Relaxed structures from a DFT study of H at the Σ5 (210)[001] symmetric tilt grain boundary in bcc W

They can include metastable forms and reference structures, such as a clean host or a free molecule. Learned potentials proposed many of the starting structures, and made any amorphous part.

A periodic cell (1 H and 145 W atoms), relaxed in r2SCAN with the first 21 atoms held:
146
Lattice="12.676 0 0 0 7.0861 0 0 0 26.4684" pbc="T T T"
W 3.169 1.642 0
W 10.769 1.749 0.143
W 0.669 1.755 0.319
W 5.544 4.136 1.034
W 2.366 4.169 1.057
W 8.754 4.179 1.052
W 11.907 4.211 1.064
W 7.132 6.47 1.429
W 4.016 6.428 1.463
W 10.299 6.393 1.517
W 0.834 6.362 1.565
W 5.504 6.362 24.903
W 2.322 6.428 25.006
W 8.715 6.393 24.951
W 11.882 6.47 25.039
W 0.794 4.136 25.435
W 3.972 4.169 25.412
W 7.107 4.211 25.404
W 10.26 4.179 25.416
W 5.669 1.755 26.15
W 8.245 1.749 26.325
W 5.563 1.422 2.306
W 8.783 1.391 2.402
W 2.386 1.37 2.493
W 11.904 1.355 2.53
W 0.801 3.498 3.143
W 3.969 3.513 3.113
W 7.159 3.516 3.101
W 10.337 3.511 3.126
W 5.571 5.662 3.728
W 2.399 5.639 3.784
W 11.903 5.635 3.801
W 8.734 5.653 3.763
W 0.813 0.639 4.541
W 3.994 0.644 4.499
W 10.31 0.644 4.523
W 7.148 0.651 4.478
W 5.569 2.777 5.207
W 8.733 2.776 5.23
W 2.399 2.773 5.252
W 11.901 2.776 5.272
W 0.811 4.899 5.929
W 3.985 4.898 5.906
W 7.148 4.901 5.898
W 10.314 4.901 5.92
W 5.568 7.011 6.627
W 8.724 7.009 6.646
W 2.402 7.005 6.657
W 11.897 7.006 6.671
W 3.982 2.024 7.35
W 7.146 2.028 7.345
W 0.809 2.025 7.367
W 10.311 2.027 7.362
W 2.395 4.156 8.031
W 5.565 4.155 8.013
W 8.728 4.157 8.028
W 11.897 4.157 8.048
W 0.807 6.281 8.793
W 3.982 6.277 8.771
W 7.144 6.28 8.773
W 10.311 6.283 8.79
W 2.391 1.278 9.527
W 5.563 1.28 9.515
W 8.724 1.283 9.53
W 11.894 1.281 9.544
W 0.807 3.424 10.118
W 3.977 3.415 10.1
W 7.14 3.425 10.105
W 10.308 3.425 10.117
W 2.388 5.55 10.875
W 5.575 5.551 10.872
W 8.73 5.572 10.9
W 11.893 5.569 10.915
W 0.797 0.548 11.828
W 3.97 0.594 11.797
W 7.138 0.551 11.813
W 10.305 0.553 11.835
W 2.387 2.881 12.174
W 5.542 2.886 12.171
W 8.714 2.903 12.181
W 11.885 2.905 12.185
H 3.934 5.782 12.277
W 2.276 5.335 13.471
W 5.602 5.338 13.468
W 8.706 5.354 13.452
W 11.874 5.355 13.466
W 3.952 3.005 14.242
W 7.127 2.998 14.247
W 0.779 2.994 14.255
W 10.292 2.995 14.252
W 2.367 0.825 14.745
W 5.533 0.823 14.739
W 8.707 0.822 14.74
W 11.872 0.827 14.754
W 0.77 5.814 15.609
W 3.944 5.816 15.581
W 7.123 5.814 15.596
W 10.287 5.81 15.596
W 2.36 3.677 16.314
W 5.533 3.675 16.306
W 8.705 3.67 16.313
W 11.869 3.672 16.322
W 0.776 1.519 16.974
W 3.941 1.523 16.96
W 7.115 1.518 16.959
W 10.288 1.518 16.971
W 2.358 6.49 17.692
W 5.528 6.489 17.681
W 8.703 6.488 17.686
W 11.869 6.488 17.7
W 0.776 4.351 18.438
W 3.942 4.356 18.417
W 7.115 4.351 18.414
W 10.288 4.353 18.432
W 2.354 2.21 19.105
W 5.525 2.208 19.091
W 8.701 2.209 19.099
W 11.868 2.211 19.113
W 0.771 0.083 19.849
W 3.933 0.08 19.819
W 7.115 0.078 19.81
W 10.291 0.082 19.836
W 5.524 5.041 20.536
W 8.701 5.043 20.546
W 2.354 5.042 20.556
W 11.867 5.043 20.566
W 3.937 2.904 21.213
W 7.112 2.905 21.198
W 10.282 2.905 21.238
W 0.77 2.906 21.255
W 5.523 0.751 21.922
W 8.703 0.755 21.941
W 2.343 0.757 21.965
W 11.866 0.762 21.987
W 0.768 5.748 22.747
W 3.937 5.728 22.693
W 7.111 5.725 22.678
W 10.283 5.739 22.716
W 2.367 3.586 23.345
W 5.536 3.57 23.318
W 8.679 3.584 23.331
W 11.856 3.59 23.354
W 7.11 1.414 23.936
W 3.952 1.428 23.973
W 10.227 1.444 24.064
W 0.773 1.468 24.166

A periodic cell (146 W atoms), relaxed in r2SCAN with the first 21 atoms held:
146
Lattice="12.676 0 0 0 7.0861 0 0 0 26.4684" pbc="T T T"
W 3.169 1.642 0
W 10.769 1.749 0.143
W 0.669 1.755 0.319
W 5.544 4.136 1.034
W 2.366 4.169 1.057
W 8.754 4.179 1.052
W 11.907 4.211 1.064
W 7.132 6.47 1.429
W 4.016 6.428 1.463
W 10.299 6.393 1.517
W 0.834 6.362 1.565
W 5.504 6.362 24.903
W 2.322 6.428 25.006
W 8.715 6.393 24.951
W 11.882 6.47 25.039
W 0.794 4.136 25.435
W 3.972 4.169 25.412
W 7.107 4.211 25.404
W 10.26 4.179 25.416
W 5.669 1.755 26.15
W 8.245 1.749 26.325
W 5.564 1.444 2.297
W 8.786 1.417 2.397
W 2.384 1.398 2.485
W 11.901 1.383 2.522
W 0.798 3.533 3.136
W 3.969 3.547 3.104
W 10.335 3.545 3.124
W 7.16 3.552 3.097
W 5.572 5.704 3.708
W 8.734 5.696 3.748
W 2.397 5.683 3.761
W 11.898 5.68 3.785
W 0.808 0.696 4.528
W 3.994 0.701 4.481
W 7.151 0.709 4.465
W 10.308 0.701 4.517
W 2.395 2.839 5.229
W 5.57 2.841 5.188
W 8.734 2.841 5.22
W 11.896 2.841 5.26
W 0.806 4.97 5.91
W 3.985 4.971 5.879
W 7.151 4.971 5.881
W 10.312 4.97 5.907
W 2.396 0.002 6.613
W 5.574 0.007 6.585
W 8.729 0.002 6.625
W 11.888 7.085 6.648
W 3.981 2.121 7.323
W 7.149 2.122 7.333
W 0.804 2.119 7.352
W 10.309 2.12 7.358
W 8.727 4.25 8.025
W 2.394 4.252 7.996
W 5.565 4.251 7.98
W 11.895 4.251 8.042
W 0.796 6.391 8.745
W 3.979 6.394 8.705
W 7.154 6.389 8.729
W 10.309 6.382 8.773
W 2.391 1.409 9.464
W 5.562 1.408 9.456
W 8.727 1.393 9.505
W 11.89 1.393 9.514
W 0.821 3.544 10.126
W 7.124 3.545 10.116
W 10.309 3.541 10.138
W 3.972 3.557 10.098
W 2.396 5.703 10.734
W 5.553 5.7 10.729
W 8.688 5.659 10.885
W 11.936 5.663 10.887
W 3.978 0.729 11.676
W 7.172 0.688 11.743
W 10.306 0.609 11.802
W 0.772 0.684 11.751
W 2.401 2.891 12.176
W 5.536 2.903 12.175
W 8.701 2.945 12.19
W 11.909 2.936 12.192
W 3.956 5.329 12.909
W 1.414 5.38 13.167
W 6.486 5.42 13.17
W 11.582 5.346 13.469
W 8.989 5.35 13.476
W 0.76 2.914 14.293
W 7.156 2.927 14.286
W 10.295 2.884 14.294
W 3.957 2.952 14.269
W 2.395 0.639 14.68
W 5.508 0.643 14.679
W 8.683 0.715 14.766
W 11.897 0.714 14.776
W 3.946 5.643 15.523
W 0.749 5.684 15.678
W 7.149 5.685 15.68
W 10.291 5.709 15.764
W 2.354 3.54 16.338
W 5.545 3.542 16.332
W 8.722 3.553 16.36
W 11.859 3.553 16.366
W 3.945 1.384 16.941
W 0.782 1.401 16.997
W 7.116 1.403 16.981
W 10.292 1.412 17.016
W 2.367 6.385 17.712
W 5.523 6.387 17.704
W 8.702 6.394 17.75
W 11.879 6.393 17.761
W 3.943 4.249 18.423
W 7.116 4.251 18.448
W 10.29 4.25 18.493
W 0.779 4.251 18.469
W 2.36 2.12 19.122
W 5.524 2.12 19.108
W 8.701 2.12 19.133
W 11.874 2.122 19.146
W 7.108 0.001 19.834
W 3.936 7.083 19.822
W 0.782 0.005 19.873
W 10.294 0.006 19.875
W 2.359 4.969 20.575
W 5.524 4.969 20.554
W 8.7 4.972 20.576
W 11.875 4.972 20.596
W 3.94 2.839 21.221
W 7.109 2.84 21.216
W 0.777 2.841 21.274
W 10.283 2.84 21.267
W 5.521 0.697 21.936
W 2.349 0.703 21.978
W 8.702 0.699 21.963
W 11.871 0.708 22.008
W 3.939 5.683 22.697
W 7.109 5.679 22.687
W 10.285 5.695 22.732
W 0.774 5.705 22.757
W 5.537 3.532 23.331
W 8.677 3.545 23.349
W 2.371 3.548 23.36
W 11.859 3.551 23.375
W 7.11 1.382 23.947
W 3.953 1.398 23.982
W 10.23 1.416 24.076
W 0.779 1.445 24.17

A periodic cell (1 H and 146 W atoms), relaxed in r2SCAN with the first 21 atoms held:
147
Lattice="12.676 0 0 0 7.0861 0 0 0 26.4684" pbc="T T T"
W 3.169 1.642 0
W 10.769 1.749 0.143
W 0.669 1.755 0.319
W 5.544 4.136 1.034
W 2.366 4.169 1.057
W 8.754 4.179 1.052
W 11.907 4.211 1.064
W 7.132 6.47 1.429
W 4.016 6.428 1.463
W 10.299 6.393 1.517
W 0.834 6.362 1.565
W 5.504 6.362 24.903
W 2.322 6.428 25.006
W 8.715 6.393 24.951
W 11.882 6.47 25.039
W 0.794 4.136 25.435
W 3.972 4.169 25.412
W 7.107 4.211 25.404
W 10.26 4.179 25.416
W 5.669 1.755 26.15
W 8.245 1.749 26.325
W 5.563 1.442 2.295
W 8.789 1.414 2.394
W 2.386 1.394 2.485
W 11.905 1.378 2.52
W 0.803 3.528 3.136
W 3.969 3.544 3.103
W 7.161 3.547 3.09
W 10.34 3.542 3.119
W 5.572 5.7 3.704
W 8.74 5.691 3.741
W 2.399 5.678 3.765
W 11.907 5.675 3.785
W 0.815 0.691 4.531
W 3.994 0.697 4.48
W 7.152 0.703 4.456
W 10.317 0.695 4.51
W 2.399 2.832 5.237
W 5.569 2.836 5.181
W 8.74 2.835 5.206
W 11.906 2.835 5.258
W 0.816 4.962 5.912
W 3.985 4.963 5.88
W 7.153 4.967 5.868
W 10.321 4.965 5.898
W 5.569 0.001 6.577
W 2.4 7.078 6.626
W 8.736 7.085 6.6
W 11.906 7.077 6.652
W 3.984 2.112 7.328
W 7.151 2.115 7.314
W 10.319 2.113 7.344
W 0.815 2.109 7.357
W 2.404 4.242 8.019
W 5.568 4.242 7.969
W 8.734 4.244 7.99
W 11.906 4.241 8.043
W 3.981 6.381 8.717
W 7.151 6.386 8.698
W 10.328 6.378 8.743
W 0.814 6.372 8.766
W 5.567 1.404 9.446
W 2.4 1.386 9.486
W 8.732 1.398 9.463
W 11.906 1.378 9.518
W 0.824 3.527 10.131
W 3.999 3.534 10.109
W 7.135 3.549 10.095
W 10.303 3.532 10.121
W 5.563 5.7 10.71
W 8.716 5.681 10.746
W 2.449 5.661 10.826
W 11.899 5.617 10.921
W 10.328 0.641 11.74
W 3.958 0.691 11.713
W 7.17 0.721 11.675
W 0.818 0.596 11.774
W 2.411 2.914 12.183
W 5.564 2.876 12.174
W 8.704 2.925 12.177
W 11.881 2.983 12.191
H 11.906 1.033 12.815
W 6.99 5.339 12.92
W 4.409 5.352 13.088
W 9.484 5.457 13.245
W 1.887 5.365 13.369
W 11.989 5.316 13.562
W 0.776 2.905 14.309
W 3.921 2.925 14.287
W 10.3 2.938 14.3
W 7.134 2.955 14.27
W 5.544 0.62 14.662
W 8.657 0.666 14.705
W 2.384 0.7 14.758
W 11.846 0.738 14.852
W 7.111 5.652 15.538
W 3.888 5.679 15.632
W 10.29 5.703 15.727
W 0.77 5.718 15.76
W 5.514 3.544 16.329
W 8.707 3.551 16.342
W 2.334 3.553 16.358
W 11.871 3.57 16.38
W 7.102 1.393 16.945
W 0.768 1.42 17.029
W 3.936 1.402 16.979
W 10.275 1.417 17.011
W 5.522 6.389 17.696
W 8.681 6.395 17.722
W 2.358 6.396 17.751
W 11.861 6.399 17.778
W 3.935 4.255 18.448
W 7.104 4.254 18.423
W 0.768 4.257 18.5
W 10.276 4.259 18.479
W 2.353 2.126 19.14
W 5.521 2.123 19.108
W 8.688 2.128 19.123
W 11.859 2.129 19.157
W 3.937 0.004 19.841
W 7.105 0.002 19.818
W 0.767 0.013 19.893
W 10.275 0.011 19.869
W 2.353 4.974 20.588
W 5.521 4.973 20.553
W 8.691 4.976 20.57
W 11.86 4.977 20.603
W 3.938 2.842 21.231
W 7.105 2.844 21.209
W 0.767 2.846 21.288
W 10.271 2.844 21.263
W 5.522 0.7 21.936
W 2.343 0.706 21.988
W 8.694 0.704 21.959
W 11.86 0.712 22.013
W 3.939 5.686 22.703
W 7.106 5.681 22.684
W 10.275 5.697 22.73
W 0.767 5.707 22.765
W 5.536 3.534 23.331
W 8.674 3.547 23.347
W 2.369 3.55 23.365
W 11.853 3.553 23.378
W 7.108 1.383 23.948
W 3.953 1.399 23.984
W 10.224 1.417 24.074
W 0.774 1.445 24.173

A periodic cell (1 H and 146 W atoms), relaxed in r2SCAN with the first 21 atoms held:
147
Lattice="12.676 0 0 0 7.0861 0 0 0 26.4684" pbc="T T T"
W 3.169 1.642 0
W 10.769 1.749 0.143
W 0.669 1.755 0.319
W 5.544 4.136 1.034
W 2.366 4.169 1.057
W 8.754 4.179 1.052
W 11.907 4.211 1.064
W 7.132 6.47 1.429
W 4.016 6.428 1.463
W 10.299 6.393 1.517
W 0.834 6.362 1.565
W 5.504 6.362 24.903
W 2.322 6.428 25.006
W 8.715 6.393 24.951
W 11.882 6.47 25.039
W 0.794 4.136 25.435
W 3.972 4.169 25.412
W 7.107 4.211 25.404
W 10.26 4.179 25.416
W 5.669 1.755 26.15
W 8.245 1.749 26.325
W 5.564 1.442 2.295
W 8.791 1.415 2.394
W 2.387 1.395 2.485
W 11.907 1.379 2.521
W 0.804 3.528 3.137
W 3.97 3.544 3.102
W 7.163 3.548 3.091
W 10.342 3.543 3.12
W 5.574 5.7 3.703
W 8.742 5.692 3.741
W 2.4 5.679 3.766
W 11.909 5.675 3.785
W 0.816 0.692 4.532
W 3.995 0.697 4.48
W 7.155 0.704 4.455
W 10.32 0.696 4.511
W 2.4 2.833 5.237
W 5.572 2.837 5.181
W 8.743 2.836 5.206
W 11.908 2.836 5.26
W 0.817 4.963 5.914
W 3.988 4.963 5.878
W 7.157 4.968 5.868
W 10.325 4.966 5.9
W 5.573 0.002 6.575
W 8.74 0 6.601
W 2.402 7.079 6.627
W 11.909 7.077 6.652
W 3.988 2.112 7.326
W 7.157 2.117 7.313
W 10.323 2.115 7.348
W 0.815 2.111 7.359
W 2.406 4.243 8.02
W 5.574 4.244 7.966
W 8.74 4.246 7.992
W 11.909 4.241 8.048
W 3.984 6.38 8.71
W 7.157 6.388 8.696
W 10.332 6.38 8.749
W 0.817 6.372 8.77
W 5.574 1.405 9.439
W 2.404 1.387 9.481
W 8.738 1.401 9.467
W 11.91 1.376 9.526
W 0.826 3.529 10.139
W 4.006 3.539 10.104
W 10.309 3.531 10.128
W 7.141 3.551 10.094
W 5.57 5.701 10.705
W 2.458 5.654 10.826
W 8.722 5.685 10.75
W 11.896 5.628 10.931
W 4.003 0.682 11.664
W 7.178 0.724 11.675
W 0.761 0.593 11.782
W 10.354 0.653 11.773
W 2.431 2.913 12.175
W 5.569 2.883 12.169
W 8.704 2.927 12.181
W 11.892 2.951 12.203
H 2.39 1.01 12.788
W 6.979 5.344 12.922
W 4.402 5.344 13.091
W 9.477 5.463 13.245
W 1.869 5.295 13.368
W 11.979 5.347 13.554
W 0.76 2.9 14.315
W 3.934 2.931 14.299
W 10.308 2.928 14.29
W 7.13 2.958 14.271
W 5.543 0.616 14.668
W 8.655 0.669 14.7
W 2.368 0.7 14.798
W 11.838 0.732 14.802
W 7.111 5.651 15.539
W 3.875 5.679 15.627
W 10.28 5.699 15.727
W 0.758 5.716 15.757
W 5.512 3.546 16.332
W 8.703 3.547 16.342
W 2.33 3.553 16.364
W 11.866 3.565 16.375
W 7.099 1.391 16.945
W 0.764 1.418 17.028
W 3.933 1.4 16.981
W 10.272 1.413 17.005
W 5.519 6.386 17.696
W 8.678 6.394 17.722
W 2.353 6.394 17.753
W 11.856 6.399 17.772
W 3.931 4.255 18.447
W 7.103 4.253 18.424
W 0.764 4.255 18.5
W 10.272 4.257 18.48
W 2.349 2.124 19.141
W 5.52 2.122 19.11
W 8.687 2.125 19.121
W 11.855 2.127 19.154
W 3.935 0.003 19.84
W 7.103 0.001 19.817
W 0.764 0.011 19.892
W 10.273 0.009 19.869
W 2.35 4.973 20.588
W 5.519 4.972 20.554
W 8.689 4.975 20.569
W 11.858 4.976 20.602
W 3.936 2.841 21.231
W 7.104 2.843 21.209
W 0.765 2.845 21.288
W 10.27 2.842 21.263
W 5.52 0.699 21.936
W 2.342 0.705 21.988
W 8.693 0.703 21.958
W 11.858 0.711 22.012
W 3.938 5.685 22.703
W 7.105 5.68 22.684
W 10.274 5.696 22.729
W 0.765 5.706 22.765
W 5.535 3.533 23.331
W 8.673 3.547 23.347
W 2.368 3.549 23.365
W 11.852 3.552 23.377
W 7.107 1.382 23.948
W 3.952 1.399 23.984
W 10.223 1.417 24.074
W 0.773 1.445 24.173

A periodic cell (1 H and 146 W atoms), relaxed in r2SCAN with the first 21 atoms held:
147
Lattice="12.676 0 0 0 7.0861 0 0 0 26.4684" pbc="T T T"
W 3.169 1.642 0
W 10.769 1.749 0.143
W 0.669 1.755 0.319
W 5.544 4.136 1.034
W 2.366 4.169 1.057
W 8.754 4.179 1.052
W 11.907 4.211 1.064
W 7.132 6.47 1.429
W 4.016 6.428 1.463
W 10.299 6.393 1.517
W 0.834 6.362 1.565
W 5.504 6.362 24.903
W 2.322 6.428 25.006
W 8.715 6.393 24.951
W 11.882 6.47 25.039
W 0.794 4.136 25.435
W 3.972 4.169 25.412
W 7.107 4.211 25.404
W 10.26 4.179 25.416
W 5.669 1.755 26.15
W 8.245 1.749 26.325
W 5.562 1.443 2.295
W 8.789 1.415 2.394
W 2.384 1.395 2.485
W 11.905 1.38 2.521
W 0.802 3.529 3.138
W 3.968 3.545 3.104
W 7.161 3.549 3.09
W 10.34 3.543 3.12
W 5.571 5.701 3.703
W 8.739 5.693 3.741
W 2.398 5.68 3.766
W 11.906 5.676 3.785
W 0.813 0.693 4.532
W 3.991 0.698 4.48
W 7.151 0.705 4.455
W 10.316 0.697 4.511
W 2.396 2.834 5.238
W 5.567 2.838 5.181
W 8.739 2.837 5.206
W 11.905 2.837 5.26
W 0.813 4.965 5.915
W 3.982 4.965 5.88
W 7.151 4.968 5.867
W 10.32 4.967 5.899
W 5.566 0.004 6.575
W 8.735 0.001 6.601
W 2.397 7.081 6.628
W 11.905 7.079 6.652
W 3.98 2.116 7.327
W 7.149 2.118 7.312
W 10.32 2.116 7.347
W 0.812 2.113 7.36
W 2.398 4.245 8.022
W 5.564 4.246 7.968
W 8.732 4.248 7.991
W 11.904 4.242 8.047
W 3.974 6.385 8.716
W 7.148 6.387 8.692
W 10.326 6.38 8.746
W 0.811 6.375 8.772
W 5.56 1.407 9.438
W 2.395 1.391 9.491
W 8.73 1.401 9.457
W 11.904 1.378 9.525
W 0.818 3.53 10.139
W 3.995 3.539 10.109
W 10.3 3.535 10.13
W 7.133 3.555 10.092
W 5.558 5.702 10.709
W 8.711 5.683 10.746
W 2.446 5.667 10.837
W 11.9 5.631 10.928
W 7.116 0.714 11.626
W 10.381 0.638 11.743
W 3.949 0.693 11.717
W 0.791 0.607 11.804
W 2.41 2.918 12.185
W 5.562 2.888 12.171
W 8.688 2.922 12.171
W 11.877 2.945 12.201
H 8.723 1.046 12.753
W 7.013 5.335 12.919
W 4.441 5.356 13.098
W 9.522 5.377 13.231
W 1.919 5.356 13.383
W 12.022 5.342 13.547
W 0.773 2.885 14.298
W 3.924 2.921 14.287
W 10.322 2.928 14.31
W 7.119 2.967 14.289
W 5.544 0.619 14.67
W 8.671 0.661 14.739
W 2.384 0.701 14.751
W 11.852 0.727 14.8
W 7.118 5.649 15.534
W 3.892 5.677 15.636
W 10.3 5.699 15.718
W 0.776 5.71 15.761
W 5.515 3.543 16.334
W 8.712 3.549 16.348
W 2.339 3.548 16.359
W 11.879 3.562 16.376
W 7.104 1.389 16.946
W 0.772 1.413 17.023
W 3.938 1.398 16.981
W 10.28 1.411 17.008
W 5.525 6.385 17.697
W 8.686 6.39 17.723
W 2.36 6.393 17.75
W 11.864 6.395 17.771
W 3.936 4.253 18.448
W 7.109 4.251 18.424
W 0.772 4.252 18.501
W 10.28 4.255 18.478
W 2.354 2.121 19.139
W 5.522 2.12 19.11
W 8.693 2.124 19.123
W 11.863 2.124 19.154
W 3.939 0.001 19.841
W 7.108 7.085 19.817
W 0.769 0.009 19.892
W 10.277 0.007 19.868
W 2.355 4.971 20.587
W 5.523 4.97 20.554
W 8.694 4.973 20.57
W 11.863 4.974 20.601
W 3.939 2.839 21.231
W 7.107 2.841 21.209
W 0.769 2.842 21.288
W 10.274 2.841 21.262
W 5.524 0.698 21.936
W 2.345 0.703 21.987
W 8.696 0.702 21.958
W 11.862 0.709 22.012
W 3.941 5.684 22.703
W 7.108 5.679 22.683
W 10.276 5.696 22.729
W 0.768 5.705 22.765
W 5.537 3.532 23.331
W 8.675 3.546 23.347
W 2.369 3.548 23.365
W 11.853 3.551 23.377
W 7.109 1.382 23.948
W 3.953 1.398 23.984
W 10.225 1.416 24.074
W 0.775 1.445 24.173

A periodic cell (1 H and 146 W atoms), relaxed in r2SCAN with the first 21 atoms held:
147
Lattice="12.676 0 0 0 7.0861 0 0 0 26.4684" pbc="T T T"
W 3.169 1.642 0
W 10.769 1.749 0.143
W 0.669 1.755 0.319
W 5.544 4.136 1.034
W 2.366 4.169 1.057
W 8.754 4.179 1.052
W 11.907 4.211 1.064
W 7.132 6.47 1.429
W 4.016 6.428 1.463
W 10.299 6.393 1.517
W 0.834 6.362 1.565
W 5.504 6.362 24.903
W 2.322 6.428 25.006
W 8.715 6.393 24.951
W 11.882 6.47 25.039
W 0.794 4.136 25.435
W 3.972 4.169 25.412
W 7.107 4.211 25.404
W 10.26 4.179 25.416
W 5.669 1.755 26.15
W 8.245 1.749 26.325
W 5.559 1.443 2.297
W 8.786 1.415 2.393
W 2.384 1.394 2.486
W 11.903 1.379 2.521
W 0.801 3.529 3.138
W 3.966 3.545 3.106
W 7.157 3.548 3.09
W 10.337 3.543 3.119
W 5.566 5.701 3.705
W 8.735 5.693 3.738
W 2.395 5.679 3.768
W 11.904 5.676 3.784
W 0.811 0.692 4.532
W 3.987 0.698 4.484
W 7.145 0.704 4.456
W 10.312 0.696 4.508
W 2.393 2.833 5.241
W 5.562 2.837 5.185
W 8.732 2.836 5.203
W 11.901 2.836 5.257
W 0.81 4.963 5.917
W 3.977 4.964 5.885
W 7.144 4.968 5.868
W 10.315 4.966 5.896
W 5.557 0.002 6.58
W 8.726 0.001 6.596
W 2.393 7.079 6.636
W 11.902 7.079 6.646
W 3.974 2.114 7.334
W 7.141 2.115 7.313
W 10.311 2.114 7.343
W 0.806 2.11 7.36
W 2.393 4.244 8.029
W 5.558 4.246 7.976
W 8.724 4.246 7.984
W 11.894 4.244 8.036
W 3.967 6.382 8.731
W 7.138 6.389 8.697
W 10.316 6.382 8.737
W 0.805 6.373 8.777
W 2.389 1.382 9.501
W 5.557 1.403 9.451
W 8.719 1.402 9.458
W 11.891 1.382 9.508
W 0.802 3.522 10.125
W 3.989 3.536 10.114
W 10.287 3.535 10.118
W 7.134 3.554 10.092
W 5.56 5.699 10.726
W 8.713 5.695 10.728
W 2.448 5.642 10.871
W 11.831 5.638 10.876
W 3.944 0.684 11.732
W 7.141 0.728 11.67
W 10.334 0.683 11.744
W 0.797 0.668 11.803
H 0.778 5.872 12.138
W 2.404 2.927 12.18
W 5.565 2.892 12.172
W 8.7 2.906 12.175
W 11.866 2.94 12.184
W 7.112 5.332 12.9
W 4.586 5.394 13.172
W 9.627 5.426 13.187
W 2.094 5.303 13.524
W 12.118 5.317 13.537
W 0.783 2.887 14.295
W 3.929 2.915 14.289
W 10.317 2.925 14.29
W 7.125 2.96 14.267
W 5.565 0.641 14.675
W 8.675 0.646 14.681
W 2.388 0.723 14.776
W 11.848 0.73 14.787
W 7.118 5.647 15.523
W 3.914 5.692 15.682
W 10.315 5.695 15.695
W 0.777 5.725 15.784
W 5.521 3.547 16.33
W 8.714 3.547 16.334
W 2.344 3.561 16.364
W 11.886 3.564 16.369
W 7.115 1.39 16.938
W 0.775 1.424 17.024
W 3.945 1.407 16.988
W 10.284 1.411 16.995
W 5.537 6.392 17.704
W 8.694 6.393 17.711
W 2.364 6.401 17.763
W 11.865 6.401 17.77
W 7.116 4.254 18.418
W 0.774 4.257 18.503
W 3.943 4.258 18.455
W 10.285 4.259 18.468
W 2.358 2.127 19.143
W 5.53 2.125 19.109
W 8.698 2.128 19.116
W 11.864 2.129 19.149
W 3.945 0.006 19.847
W 7.116 0.002 19.815
W 0.77 0.014 19.893
W 10.28 0.01 19.863
W 2.358 4.975 20.59
W 5.529 4.974 20.555
W 8.698 4.976 20.566
W 11.864 4.977 20.599
W 3.943 2.843 21.234
W 7.112 2.845 21.207
W 0.77 2.846 21.288
W 10.276 2.844 21.258
W 5.528 0.7 21.937
W 2.347 0.706 21.989
W 8.699 0.705 21.956
W 11.863 0.712 22.011
W 3.943 5.686 22.705
W 7.112 5.681 22.683
W 10.278 5.698 22.727
W 0.769 5.707 22.765
W 5.539 3.534 23.331
W 8.677 3.547 23.346
W 2.371 3.55 23.365
W 11.854 3.553 23.376
W 7.11 1.383 23.947
W 3.955 1.4 23.984
W 10.226 1.417 24.073
W 0.775 1.446 24.174
